Relaxed structures: SiH on BiTeI

In the stack, the two sheets are strained by up to about 3% to share a cell.

The stack (Bi3H8I3Si8Te3), relaxed in r2SCAN+rVV10:
25
Lattice="7.6291 0 0 3.8145 6.607 0 0 0 24.3878" pbc="T T F"
Te 8.898 2.202 7.023
Te 5.086 4.407 7.023
Te 8.901 6.605 7.023
Bi 7.628 0.001 8.708
Bi 3.814 2.202 8.715
Bi 7.629 4.404 8.71
I 2.546 0.01 10.764
I 6.351 2.202 10.775
I 2.545 4.396 10.771
H 4.123 2.372 13.663
H 7.943 2.373 13.667
H 6.029 5.67 13.674
H 9.844 5.682 13.67
Si 4.125 2.372 15.157
Si 7.942 2.372 15.16
Si 6.032 5.674 15.165
Si 9.847 5.678 15.162
Si 0.312 0.17 15.905
Si 4.125 0.17 15.904
Si 2.219 3.474 15.903
Si 6.033 3.471 15.904
H 0.309 0.171 17.397
H 4.124 0.171 17.396
H 2.217 3.474 17.396
H 6.031 3.472 17.396
